Relaxed structures: GaVO4

In GaVO4, every V atom was replaced by P, As or Nb. Each began in the structure of GaVO4, and the atoms and the lattice relaxed within its symmetry.

GaVO4 (I-4), relaxed in PBEsol+U (SIESTA):
{"group": "I-4", "cell": {"a": 5.246, "c": 8.068}, "sites": [["Ga", "2a", 0, 0, 0], ["O", "8g", 0.1264, 0.2607, 0.8706], ["V", "2d", 0, 0.5, 0.75]]}

GaPO4 (I-4), relaxed in PBEsol (VASP):
{"group": "I-4", "cell": {"a": 4.934, "c": 7.428}, "sites": [["Ga", "2a", 0, 0, 0], ["O", "8g", 0.1355, 0.2784, 0.8655], ["P", "2d", 0, 0.5, 0.75]]}

GaPO4 (I-4), relaxed in PBEsol+U (SIESTA):
{"group": "I-4", "cell": {"a": 4.781, "c": 7.432}, "sites": [["Ga", "2a", 0, 0, 0], ["O", "8g", 0.1622, 0.2814, 0.8657], ["P", "2d", 0, 0.5, 0.75]]}

GaAsO4 (I-4), relaxed in r2SCAN (our DFT code):
{"group": "I-4", "cell": {"a": 5.078, "c": 7.53}, "sites": [["As", "2d", 0, 0.5, 0.75], ["Ga", "2a", 0, 0, 0], ["O", "8g", 0.1508, 0.2669, 0.8722]]}

GaAsO4 (I-4), relaxed in PBEsol+U (SIESTA):
{"group": "I-4", "cell": {"a": 5.025, "c": 7.492}, "sites": [["As", "2d", 0, 0.5, 0.75], ["Ga", "2a", 0, 0, 0], ["O", "8g", 0.1728, 0.2671, 0.8735]]}

GaNbO4 (I-4), relaxed in PBEsol+U (SIESTA):
{"group": "I-4", "cell": {"a": 5.809, "c": 8.432}, "sites": [["Ga", "2a", 0, 0, 0], ["Nb", "2d", 0, 0.5, 0.75], ["O", "8g", 0.07, 0.2493, 0.875]]}

GaNbO4 (I-4), held on the lattice of GaVO4, relaxed in PBEsol (VASP):
{"group": "I-4", "cell": {"a": 5.506, "c": 8.072}, "sites": [["Ga", "2a", 0, 0, 0], ["Nb", "2d", 0, 0.5, 0.75], ["O", "8g", 0.1179, 0.2496, 0.8766]]}

GaNbO4 (I-4), held on the lattice of GaVO4, relaxed in r2SCAN (our DFT code):
{"group": "I-4", "cell": {"a": 5.39, "c": 8.035}, "sites": [["Ga", "2a", 0, 0, 0], ["Nb", "2d", 0, 0.5, 0.75], ["O", "8g", 0.1328, 0.2492, 0.8769]]}

GaNbO4 (I-4), held on the lattice of GaVO4, relaxed in PBEsol+U (SIESTA):
{"group": "I-4", "cell": {"a": 5.256, "c": 8.077}, "sites": [["Ga", "2a", 0, 0, 0], ["Nb", "2d", 0, 0.5, 0.75], ["O", "8g", 0.1528, 0.2499, 0.8761]]}
